Relaxed structures: C2/m Pt3Si(110) on I4/mcm TiSb2(112)

2 cells of Pt3Si(110) on 1 of TiSb2(112), with [1-12] along [11-1]; the film is strained by +1.7% and −1.0% in the plane and −0.2% along its normal. The learned potential PET-MAD placed the film on the substrate, for up to three pairs of terminations. DFT then relaxed up to 6 Å on each side of the interface, with the rest of the substrate held and the rest of the film rigid, and the same atoms of each slab alone.

The interface (36 Pt, 20 Sb, 12 Si and 10 Ti atoms), relaxed in r2SCAN+rVV10:
78
Lattice="5.5371 0 0 0 9.4434 0 0 0 38.4" pbc="T T F"
Sb 3.29 2.363 6.923
Sb 1.455 5.618 7.563
Sb 1.446 8.542 7.56
Ti 4.294 4.76 7.837
Ti 4.29 9.406 7.838
Sb 0.391 2.358 8.286
Sb 4.293 7.084 9.407
Ti 0.256 0.022 10.176
Sb 3.008 0.921 10.176
Sb 3.004 3.798 10.168
Ti 0.252 4.703 10.178
Sb 1.796 7.083 10.881
Sb 0.228 2.362 11.88
Ti 1.76 0 12.634
Ti 1.76 4.722 12.634
Sb 4.529 5.648 12.634
Sb 4.529 8.517 12.634
Sb 3.285 2.361 13.364
Sb 1.706 7.082 14.383
Sb 0.447 0.905 15.027
Sb 0.45 3.811 15.043
Ti 3.243 0.012 15.106
Ti 3.249 4.698 15.117
Sb 4.766 7.078 15.929
Sb 3.254 2.344 16.91
Ti 4.717 4.747 17.56
Sb 1.964 5.638 17.622
Sb 1.974 8.507 17.637
Ti 4.8 9.383 17.567
Sb 0.591 2.36 17.948
Pt 0.638 4.434 19.818
Pt 3.437 9.159 19.785
Pt 4.121 2.472 19.967
Pt 3.394 5.182 19.978
Pt 0.599 0.491 20.06
Pt 1.434 7.203 20.125
Si 4.589 7.172 20.253
Si 1.839 2.473 20.507
Si 4.374 3.849 22.018
Pt 5.524 5.889 22.147
Si 1.601 8.578 22.132
Pt 2.812 1.127 22.2
Pt 4.75 8.665 22.223
Pt 1.99 4.001 22.3
Pt 0.088 1.889 22.554
Pt 2.852 6.596 22.582
Pt 3.666 2.997 24.267
Pt 0.869 7.714 24.278
Pt 1.735 0.952 24.685
Si 4.858 0.96 24.746
Pt 0.874 3.677 24.736
Si 2.089 5.681 24.746
Pt 4.504 5.673 24.685
Pt 3.642 8.399 24.736
Si 1.718 2.344 26.689
Pt 2.933 4.349 26.7
Si 4.487 7.066 26.689
Pt 0.165 9.07 26.7
Pt 4.843 2.352 26.752
Pt 2.075 7.073 26.752
Pt 2.926 0.298 27.157
Pt 0.158 5.02 27.157
Pt 0.963 1.454 28.808
Pt 3.732 6.175 28.808
Pt 1.799 4.117 29.172
Pt 4.567 8.839 29.172
Pt 3.799 2.123 29.256
Pt 1.03 6.845 29.256
Si 4.937 4.165 29.387
Si 2.169 8.887 29.387
Pt 2.266 0.863 31.313
Si 4.644 0.864 31.31
Pt 0.343 2.872 31.268
Si 1.876 5.586 31.31
Pt 5.034 5.585 31.313
Pt 3.112 7.594 31.268
Pt 3.101 3.612 31.492
Pt 0.332 8.333 31.492

The strained slab of C2/m Pt3Si(110) alone (36 Pt and 12 Si atoms), relaxed in r2SCAN+rVV10:
48
Lattice="5.5371 0 0 0 9.4434 0 0 0 25.6" pbc="T T F"
Pt 0.619 4.383 6.999
Pt 3.388 9.105 6.999
Pt 0.629 0.406 7.249
Si 1.859 2.42 7.193
Pt 4.23 2.416 7.189
Pt 3.397 5.127 7.249
Pt 1.461 7.138 7.189
Si 4.627 7.142 7.193
Si 4.314 3.831 9.129
Si 1.545 8.553 9.129
Pt 2.706 1.153 9.244
Pt 5.475 5.875 9.244
Pt 1.899 3.877 9.332
Pt 4.667 8.599 9.332
Pt 5.53 1.812 9.693
Pt 2.761 6.534 9.693
Pt 3.577 2.995 11.35
Pt 0.808 7.716 11.35
Pt 1.66 0.932 11.763
Si 4.783 0.941 11.824
Pt 0.799 3.658 11.815
Si 2.014 5.662 11.824
Pt 4.429 5.654 11.763
Pt 3.568 8.38 11.815
Si 1.643 2.325 13.767
Pt 4.769 2.332 13.83
Pt 2.858 4.329 13.779
Si 4.412 7.047 13.767
Pt 2 7.054 13.83
Pt 0.09 9.051 13.779
Pt 2.852 0.279 14.235
Pt 0.083 5.001 14.235
Pt 0.889 1.434 15.886
Pt 3.657 6.156 15.886
Pt 3.724 2.104 16.334
Pt 1.724 4.098 16.251
Pt 0.956 6.825 16.334
Pt 4.493 8.82 16.251
Si 4.862 4.146 16.465
Si 2.094 8.868 16.465
Pt 0.269 2.853 18.347
Pt 3.037 7.575 18.347
Pt 2.191 0.844 18.391
Si 4.57 0.845 18.388
Si 1.801 5.566 18.388
Pt 4.959 5.566 18.391
Pt 3.026 3.592 18.57
Pt 0.257 8.314 18.57

The interface (36 Pt, 20 Sb, 12 Si and 10 Ti atoms), relaxed in r2SCAN+rVV10:
78
Lattice="5.5371 0 0 0 9.4434 0 0 0 38.4" pbc="T T F"
Sb 3.29 2.363 6.977
Sb 1.455 5.618 7.618
Sb 1.446 8.542 7.614
Ti 4.294 4.76 7.892
Ti 4.29 9.406 7.892
Sb 0.391 2.358 8.34
Sb 4.293 7.084 9.461
Ti 0.256 0.022 10.23
Sb 3.008 0.921 10.23
Sb 3.004 3.798 10.222
Ti 0.252 4.703 10.232
Sb 1.796 7.083 10.935
Sb 0.228 2.362 11.935
Ti 1.76 0 12.688
Ti 1.76 4.722 12.688
Sb 4.529 5.648 12.688
Sb 4.529 8.517 12.688
Sb 3.287 2.354 13.424
Sb 1.725 7.069 14.416
Sb 0.459 0.902 15.126
Sb 0.455 3.811 15.092
Ti 3.251 0.017 15.18
Ti 3.261 4.685 15.155
Sb 4.76 7.066 15.918
Sb 3.255 2.363 17.011
Sb 1.988 5.645 17.52
Sb 1.928 8.454 17.589
Ti 4.769 4.86 17.73
Ti 4.766 9.296 17.683
Sb 0.495 2.396 18.07
Pt 2.647 2.736 19.696
Pt 5.134 7.582 19.795
Pt 3.237 5.511 19.919
Pt 0.418 0.74 20.113
Si 0.796 5.608 20.164
Pt 2.379 8.16 20.201
Pt 5.18 3.555 20.324
Si 3.557 0.74 20.358
Pt 1.769 4.287 22.003
Pt 4.553 8.978 22.169
Pt 0.891 6.955 22.339
Si 0.531 2.297 22.395
Pt 3.661 2.285 22.365
Si 3.248 7.044 22.424
Pt 1.748 0.277 22.524
Pt 4.428 5.03 22.502
Pt 5.239 1.042 24.421
Pt 0.553 3.723 24.441
Pt 2.463 5.74 24.42
Si 3.651 3.736 24.505
Pt 3.299 8.44 24.513
Si 0.862 8.457 24.503
Pt 2.472 1.675 24.862
Pt 5.241 6.396 24.862
Pt 4.441 2.826 26.55
Pt 1.672 7.548 26.55
Pt 0.811 0.791 26.951
Si 3.225 0.799 27.012
Pt 1.672 3.517 27.002
Si 0.457 5.521 27.012
Pt 3.58 5.513 26.951
Pt 4.441 8.238 27.002
Pt 5.143 4.16 28.887
Pt 2.374 8.881 28.887
Pt 3.228 2.155 28.982
Pt 0.46 6.877 28.982
Si 0.865 2.21 29.232
Si 3.633 6.932 29.232
Pt 5.215 0.164 29.355
Pt 2.447 4.886 29.355
Pt 1.753 1.061 31.204
Pt 4.521 5.782 31.204
Pt 0.89 3.703 31.306
Pt 3.659 8.424 31.306
Si 3.253 3.796 31.44
Si 0.484 8.517 31.44
Pt 4.423 1.82 31.451
Pt 1.655 6.542 31.451

The strained slab of C2/m Pt3Si(110) alone (36 Pt and 12 Si atoms), relaxed in r2SCAN+rVV10:
48
Lattice="5.5371 0 0 0 9.4434 0 0 0 25.6" pbc="T T F"
Pt 2.494 2.691 7.045
Pt 5.262 7.413 7.046
Si 3.668 0.72 7.072
Si 0.9 5.443 7.073
Pt 0.49 0.822 7.213
Pt 3.259 5.544 7.213
Pt 5.174 3.462 7.303
Pt 2.405 8.183 7.303
Pt 1.708 4.334 9.147
Pt 4.477 9.057 9.147
Si 0.511 2.292 9.293
Si 3.28 7.014 9.295
Pt 3.67 2.351 9.532
Pt 0.901 7.073 9.532
Pt 1.776 0.317 9.622
Pt 4.544 5.039 9.621
Pt 5.278 1.029 11.458
Pt 2.51 5.75 11.458
Pt 0.592 3.699 11.577
Si 3.687 3.722 11.557
Si 0.917 8.444 11.557
Pt 3.36 8.421 11.576
Pt 2.49 1.644 11.946
Pt 5.258 6.365 11.946
Pt 4.458 2.795 13.634
Pt 1.689 7.517 13.634
Pt 0.828 0.76 14.035
Pt 3.597 5.482 14.035
Si 3.243 0.768 14.096
Pt 1.69 3.486 14.086
Si 0.474 5.49 14.096
Pt 4.458 8.207 14.086
Pt 5.16 4.129 15.972
Pt 2.391 8.85 15.972
Pt 3.245 2.124 16.066
Pt 0.477 6.846 16.066
Si 0.882 2.179 16.316
Si 3.65 6.901 16.316
Pt 5.232 0.133 16.439
Pt 2.464 4.855 16.439
Pt 1.77 1.03 18.288
Pt 4.538 5.752 18.288
Pt 0.907 3.672 18.39
Pt 3.676 8.393 18.39
Pt 4.441 1.789 18.535
Si 3.27 3.765 18.524
Pt 1.672 6.511 18.535
Si 0.501 8.486 18.524

The interface (36 Pt, 20 Sb, 12 Si and 10 Ti atoms), relaxed in r2SCAN+rVV10:
78
Lattice="5.5371 0 0 0 9.4434 0 0 0 40.32" pbc="T T F"
Sb 1.684 4.616 7.401
Ti 4.495 4.641 7.77
Sb 0.044 2.223 8.138
Sb 4.509 7.08 9.077
Sb 2.996 0.853 9.913
Ti 0.26 0.048 9.957
Sb 3.052 3.728 10.038
Ti 0.27 4.645 10.054
Sb 1.841 7.092 10.505
Sb 0.253 2.337 11.724
Ti 1.77 4.754 12.428
Sb 4.502 8.521 12.392
Ti 1.743 9.414 12.429
Sb 4.536 5.654 12.45
Sb 3.306 2.361 13.178
Sb 1.721 7.107 14.131
Ti 3.276 0.023 14.851
Sb 0.516 0.916 14.911
Sb 0.48 3.819 14.901
Ti 3.243 4.729 14.902
Sb 4.782 7.134 15.602
Sb 3.195 2.349 16.657
Ti 4.726 4.805 17.3
Sb 2 5.743 17.309
Ti 4.745 0.002 17.368
Sb 1.997 8.641 17.382
Sb 0.651 2.338 18.237
Sb 4.606 7.262 19.106
Sb 3.512 3.654 19.622
Ti 0.71 4.815 19.603
Pt 0.243 2.678 21.108
Pt 0.511 6.824 21.347
Pt 3.187 7.399 21.305
Pt 5.016 0.009 21.417
Pt 3.005 1.911 21.613
Si 1.838 9.312 21.573
Pt 2.341 4.733 21.699
Si 4.888 4.837 22.016
Pt 0.97 1.225 23.544
Si 4.913 8.078 23.458
Si 2.167 3.211 23.668
Pt 4.595 3.183 23.697
Pt 3.734 6.067 23.734
Pt 1.762 7.967 23.666
Pt 0.93 5.271 24.018
Pt 3.708 0.585 24.054
Pt 2.931 4.156 25.748
Pt 0.143 8.871 25.722
Pt 2.068 1.476 26.143
Pt 4.836 6.197 26.143
Si 4.482 1.468 26.204
Pt 0.16 3.472 26.195
Si 1.714 6.189 26.204
Pt 2.929 8.194 26.195
Si 2.084 0.083 28.147
Si 4.853 4.805 28.147
Pt 4.497 0.076 28.21
Pt 3.638 2.8 28.159
Pt 1.728 4.798 28.21
Pt 0.87 7.522 28.159
Pt 0.876 2.129 28.615
Pt 3.645 6.851 28.615
Pt 2.839 0.974 30.266
Pt 0.071 5.696 30.266
Pt 4.772 3.032 30.631
Pt 2.004 7.753 30.631
Pt 0.004 0.304 30.714
Pt 2.772 5.026 30.714
Si 1.634 2.984 30.846
Si 4.402 7.705 30.846
Pt 0.691 4.277 32.727
Pt 3.459 8.999 32.727
Pt 1.537 1.564 32.771
Si 4.696 1.564 32.768
Si 1.927 6.285 32.768
Pt 4.306 6.286 32.771
Pt 3.471 3.538 32.95
Pt 0.702 8.259 32.95
